Relaxed surfaces of TiN2Zn (P3m1)

Miller indices refer to the conventional cell with roughly a = 3.1 Å, c = 5.1 Å. A slab's termination, or an adsorbate's site, needn't be the most stable one. Unless it was free, the lattice is the bulk crystal's, which may come from another functional.

A (01-11) slab (14 N, 7 Ti and 7 Zn atoms), relaxed in r2SCAN with the first 12 atoms held:
28
Lattice="3.0651 0 0 -1.5325 5.8391 0 0 0 29.7631" pbc="T T F"
Zn 1.533 5.394 12.079
N 1.533 0.907 12.382
Ti 0 2.45 12.588
N 1.533 3.676 12.956
Zn 1.533 0.762 14.443
N 0 2.114 14.746
Ti 1.533 3.657 14.952
N 0 4.882 15.32
Zn 0 1.969 16.807
N 1.533 3.321 17.111
Ti 0 4.864 17.316
N 0 0.25 17.684
Zn 1.552 3.007 7.524
N 0.019 4.285 7.631
N 1.538 1.178 8.071
Ti 1.529 5.756 8.064
Zn 0.009 4.141 9.71
N 1.538 5.504 9.983
Ti 1.533 1.266 10.296
N 0.001 2.442 10.532
Zn 1.547 3.177 19.272
N 0.011 4.51 19.406
Ti 3.025 0.119 19.751
N 1.536 1.423 20.016
N 1.495 5.73 21.813
Ti 1.56 1.505 21.955
Zn -0.046 4.447 22.006
N 0.005 2.593 22.34

A (11-20) slab (14 N, 7 Ti and 7 Zn atoms), relaxed in r2SCAN:
28
Lattice="5.2009 0 0 0 5.3089 0 0 0 23.8953" pbc="T T F"
Zn 2.722 0.377 7.229
N 1.016 1.128 7.305
N 4.018 4.323 7.331
Ti 5.129 2.738 7.574
Ti 0.117 0.145 8.668
N 3.996 1.738 8.774
Zn 2.888 3.458 8.837
N 0.976 3.608 8.874
Zn 2.921 0.823 10.383
N 0.987 0.932 10.395
N 3.938 4.371 10.406
Ti 0.03 2.807 10.474
Ti 0.112 0.169 11.948
N 3.996 1.763 11.948
Zn 2.907 3.542 11.948
N 0.99 3.59 11.948
Ti 0.03 2.807 13.421
Zn 2.921 0.823 13.513
N 0.987 0.932 13.501
N 3.938 4.371 13.489
N 0.976 3.608 15.022
N 3.996 1.738 15.122
Zn 2.888 3.458 15.058
Ti 0.117 0.145 15.227
Ti 5.129 2.738 16.321
N 1.016 1.128 16.59
N 4.018 4.323 16.564
Zn 2.722 0.377 16.666

A (01-12) slab (14 N, 7 Ti and 7 Zn atoms), relaxed in r2SCAN with the first 12 atoms held:
28
Lattice="3.0651 0 0 0 7.4319 0 0 0 26.3246" pbc="T T F"
Ti 0 3.821 11.106
N 1.533 5.1 11.065
N 1.533 2.293 11.402
Zn 0 0.915 11.544
N 0 6.996 12.923
Ti 1.533 5.718 12.964
N 0 4.189 13.259
Zn 1.533 2.811 13.402
Ti 0 0.182 14.821
N 1.533 1.46 14.78
N 1.533 6.085 15.117
Zn 0 4.707 15.259
N 1.533 1.221 7.411
Ti 0 0.035 7.637
N 1.533 5.915 7.667
Zn 0 4.685 7.895
Ti 1.533 1.995 9.159
N 0 3.237 9.163
N 0 0.386 9.544
Zn 1.533 6.421 9.696
N 0 3.353 16.608
Ti 1.533 2.078 16.659
N 0 0.551 16.991
Zn 1.533 6.599 17.209
Ti 0 4.037 18.45
N 1.533 5.173 18.475
Zn 0 1.28 18.918
N 1.533 2.464 18.852

A (11-22) slab (16 N, 8 Ti and 8 Zn atoms), relaxed in r2SCAN with the first 13 atoms held:
32
Lattice="5.3089 0 0 0 6.0369 0 0 0 25.3911" pbc="T T F"
N 0.885 2.635 10.661
Ti 2.654 3.738 11.311
Zn 1.77 0.938 11.44
N 4.424 4.534 11.78
N 3.539 1.857 11.981
Ti 0 2.96 12.631
Zn 4.424 0.16 12.76
N 1.77 3.756 13.1
N 0.885 1.079 13.301
Ti 2.654 2.182 13.952
Zn 1.77 5.419 14.08
N 4.424 2.978 14.421
N 3.539 0.301 14.622
Ti 0.325 5.879 7.538
N 1.814 0.797 7.84
N 1.053 4.283 7.999
Zn 1.859 2.542 8.628
Ti 2.649 5.268 8.857
N 4.487 0.053 9.025
N 3.544 3.468 9.37
Ti 5.246 4.33 9.997
Zn 4.423 1.687 10.075
N 1.778 5.322 10.493
Zn 4.469 4.62 15.442
Ti 0.061 1.347 15.465
N 1.78 2.172 15.783
N 0.871 5.589 15.852
Ti 2.802 0.436 16.428
Zn 1.659 3.937 16.481
N 4.313 1.424 17.075
N 3.294 4.757 17.223
Zn 3.953 3.112 17.583
